Relaxed point defects in Hf3TaN2 (Cmcm)

Each is one defect in a periodic cell, named by the atoms that it adds and removes. Nearby atoms may have rearranged, and its site needn't be the most stable one. Unless it was free, the lattice is the bulk crystal's, which may come from another functional.

One N vacancy (Hf24N15Ta8), relaxed in r2SCAN:
47
Lattice="0 7.3469 -6.4182 0 7.3469 6.4182 7.5409 0 6.4182" pbc="T T T"
Ta 0 5.84 -4.706
Hf 0 8.87 -4.737
Hf 2.205 7.344 -3.217
N 0 7.343 -3.144
N 0 3.632 -1.591
Hf 0 5.813 -1.584
N 3.804 7.304 -1.602
Ta 0 8.845 -1.595
N 0 10.985 -1.589
Hf 1.558 3.654 0.001
N 3.77 3.673 0
N 0 7.347 0
Hf 2.228 7.347 0
Hf 5.421 7.347 0
Hf 1.558 11.04 -0.001
Ta 3.769 2.185 1.595
N 0 3.709 1.589
Hf 3.762 5.195 1.6
Ta 0 5.848 1.595
N 3.804 7.39 1.602
Hf 0 8.881 1.584
Ta 3.772 9.531 1.595
N 0 11.062 1.591
Hf 3.779 12.542 1.6
N 0 7.351 3.144
Hf 1.559 3.673 3.209
N 3.769 3.673 3.209
Hf 5.976 3.673 3.209
Hf 5.336 7.344 3.201
Hf 2.205 7.35 3.217
Hf 1.565 11.02 3.209
N 3.772 11.02 3.209
Hf 5.982 11.02 3.209
Hf 0 5.824 4.737
Ta 0 8.854 4.706
Hf 3.762 2.152 4.818
Ta 3.769 5.162 4.823
N 3.737 7.304 4.816
Hf 3.779 9.499 4.818
Ta 3.772 12.509 4.823
N 3.77 3.673 6.418
Hf 5.983 3.654 6.419
Hf 2.12 7.347 6.418
Hf 5.313 7.347 6.418
Hf 5.983 11.04 6.417
N 3.737 7.39 8.02
Hf 5.336 7.35 9.636
